Relaxed structures: Amm2 BaTiO3(010) on Pnma YScO3(001)

2 cells of BaTiO3(010) on 1 of YScO3(001), with [001] along [100]; the film is strained by +0.5% and −0.7% in the plane and +0.6% along its normal. The learned potential PET-MAD placed the film on the substrate, for up to three pairs of terminations. DFT then relaxed up to 6 Å on each side of the interface, with the rest of the substrate held and the rest of the film rigid, and the same atoms of each slab alone.

The interface (14 Ba, 84 O, 14 Sc, 14 Ti and 14 Y atoms), relaxed in r2SCAN+rVV10:
140
Lattice="5.7148 0 0 0 7.8883 0 0 0 51.2" pbc="T T F"
O 2.092 0.181 6.555
O 2.09 3.762 6.552
O 0.326 5.915 6.821
Y 3.076 1.974 7.292
Sc 0.224 3.983 7.336
Y 2.609 5.918 7.323
Sc 0.224 7.848 7.341
O 5.346 1.972 7.588
O 4.062 4.486 8.408
O 4.067 7.343 8.411
O 1.082 4.363 9.099
O 1.086 7.458 9.098
O 2.532 1.971 9.367
Y 5.357 5.912 9.877
Sc 2.9 3.961 10.043
Sc 2.902 7.87 10.044
Y 0.382 1.973 10.154
O 3.196 5.916 10.745
O 4.611 0.572 11.083
O 4.612 3.376 11.083
O 1.756 0.532 11.716
O 1.756 3.413 11.716
O 0.326 5.916 12.039
Y 3.221 1.972 12.638
Sc 0 0 12.741
Sc 0 3.944 12.741
Y 2.494 5.916 12.844
O 5.389 1.972 13.443
O 3.959 4.476 13.766
O 3.959 7.357 13.766
O 1.102 4.476 14.424
O 1.102 7.357 14.424
O 2.531 1.972 14.747
Y 5.351 5.916 15.347
Sc 2.857 0 15.449
Sc 2.857 3.944 15.449
Y 0.364 1.972 15.552
O 3.183 5.916 16.151
O 4.613 0.532 16.475
O 4.613 3.413 16.475
O 1.756 0.532 17.133
O 1.756 3.413 17.133
O 0.326 5.916 17.456
Y 3.221 1.972 18.055
Sc 0 0 18.158
Sc 0 3.944 18.158
Y 2.494 5.916 18.26
O 5.389 1.972 18.86
O 3.959 4.476 19.183
O 3.959 7.357 19.183
O 1.133 4.497 19.822
O 1.133 7.336 19.823
O 2.543 1.972 20.177
Y 5.337 5.916 20.768
Sc 2.86 0.002 20.866
Sc 2.86 3.941 20.866
Y 0.37 1.971 20.961
O 4.726 0.337 21.722
O 4.724 3.604 21.723
O 3.159 5.916 21.662
O 1.759 3.395 22.549
O 1.76 0.547 22.55
O 0.315 5.915 23.023
Sc 5.647 0.02 23.475
Sc 5.647 3.922 23.475
Y 2.516 5.917 23.746
Y 2.997 1.974 23.766
O 5.241 1.971 23.9
O 3.873 4.224 24.74
O 3.875 7.603 24.742
O 1.258 4.161 25.118
O 1.259 7.665 25.117
O 2.765 1.969 26.09
Ti 2.616 3.999 26.348
Ti 2.616 7.832 26.346
Ba 5.591 1.971 26.445
Ba 5.473 5.915 26.439
O 2.738 5.913 26.531
O 1.363 0.06 27.811
O 4.219 0.051 27.805
O 1.363 3.875 27.811
O 4.22 3.884 27.804
Ti 5.471 0.026 29.224
Ba 2.687 1.976 29.233
Ti 5.471 3.948 29.223
Ba 2.669 5.921 29.243
O 5.609 5.901 29.196
O 5.613 1.959 29.275
O 4.204 3.942 30.608
O 4.204 7.868 30.608
O 1.34 3.94 30.692
O 1.34 7.871 30.693
Ti 2.593 0.053 32.074
O 2.765 1.935 32.074
Ba 5.532 1.983 32.073
Ti 2.593 3.998 32.074
O 2.765 5.879 32.074
Ba 5.532 5.927 32.073
O 1.359 3.918 33.474
O 4.216 3.918 33.526
O 1.359 7.863 33.474
O 4.216 7.862 33.526
Ti 5.45 0.053 34.926
O 5.622 1.935 34.926
Ba 2.675 1.983 34.925
Ti 5.45 3.998 34.926
Ba 2.675 5.927 34.925
O 5.622 5.879 34.926
O 4.216 3.918 36.326
O 4.216 7.863 36.326
O 1.358 3.918 36.378
O 1.358 7.862 36.378
Ti 2.593 0.053 37.778
O 2.765 1.935 37.778
Ba 5.532 1.983 37.777
Ti 2.593 3.998 37.778
O 2.765 5.879 37.778
Ba 5.532 5.927 37.777
O 1.359 3.918 39.178
O 4.216 3.918 39.23
O 1.359 7.863 39.178
O 4.216 7.862 39.23
O 5.616 1.937 40.641
Ba 2.692 1.973 40.589
Ba 2.692 5.917 40.589
O 5.616 5.881 40.641
Ti 5.447 0.028 40.652
Ti 5.447 3.972 40.652
O 1.34 3.925 41.981
O 1.34 7.869 41.981
O 4.276 3.926 42.091
O 4.276 7.87 42.091
Ti 2.463 3.938 43.397
Ti 2.463 7.882 43.397
O 2.867 1.955 43.485
O 2.867 5.899 43.485
Ba 5.542 1.964 43.588
Ba 5.542 5.908 43.588
O 1.256 3.931 44.642
O 1.256 7.875 44.642

The strained slab of Amm2 BaTiO3(010) alone (14 Ba, 42 O and 14 Ti atoms), relaxed in r2SCAN+rVV10:
70
Lattice="5.7148 0 0 0 7.8883 0 0 0 33.6" pbc="T T F"
O 1.206 3.939 7.098
O 1.205 7.883 7.098
O 2.832 1.965 8.245
Ba 5.522 1.97 8.166
O 2.831 5.909 8.245
Ba 5.522 5.914 8.165
Ti 2.432 3.94 8.323
Ti 2.432 7.884 8.323
O 4.249 3.935 9.631
O 4.249 7.879 9.631
O 1.319 3.933 9.752
O 1.32 7.878 9.752
Ti 5.417 0.026 11.079
Ba 2.665 1.977 11.126
O 5.587 1.95 11.082
Ti 5.417 3.97 11.079
Ba 2.664 5.921 11.126
O 5.587 5.894 11.082
O 4.16 3.929 12.467
O 4.16 7.873 12.467
O 1.313 3.93 12.573
O 1.313 7.875 12.573
Ti 2.565 0.052 13.949
O 2.737 1.933 13.949
Ba 5.504 1.981 13.948
Ti 2.565 3.996 13.949
O 2.737 5.878 13.949
Ba 5.504 5.925 13.948
O 1.331 3.916 15.348
O 1.331 7.861 15.348
O 4.188 3.916 15.401
O 4.188 7.86 15.401
Ti 5.422 0.052 16.801
O 5.594 1.933 16.801
Ba 2.647 1.981 16.8
Ti 5.422 3.996 16.801
Ba 2.647 5.925 16.8
O 5.594 5.878 16.801
O 4.189 3.916 18.2
O 4.189 7.861 18.2
O 1.331 3.916 18.253
O 1.331 7.86 18.253
Ti 2.565 0.052 19.653
O 2.737 1.933 19.653
Ba 5.504 1.981 19.652
Ti 2.565 3.996 19.653
O 2.737 5.878 19.653
Ba 5.504 5.925 19.652
O 1.331 3.916 21.052
O 4.188 3.916 21.105
O 1.331 7.861 21.052
O 4.188 7.86 21.105
Ti 5.419 0.026 22.526
O 5.588 1.935 22.516
Ba 2.665 1.971 22.464
Ti 5.419 3.97 22.526
Ba 2.665 5.915 22.464
O 5.588 5.88 22.516
O 1.312 3.923 23.856
O 1.312 7.867 23.856
O 4.248 3.924 23.966
O 4.248 7.868 23.966
Ti 2.436 3.936 25.272
Ti 2.436 7.88 25.272
O 2.84 1.953 25.36
O 2.84 5.898 25.36
Ba 5.515 1.962 25.463
Ba 5.515 5.906 25.463
O 1.228 3.929 26.517
O 1.228 7.873 26.517
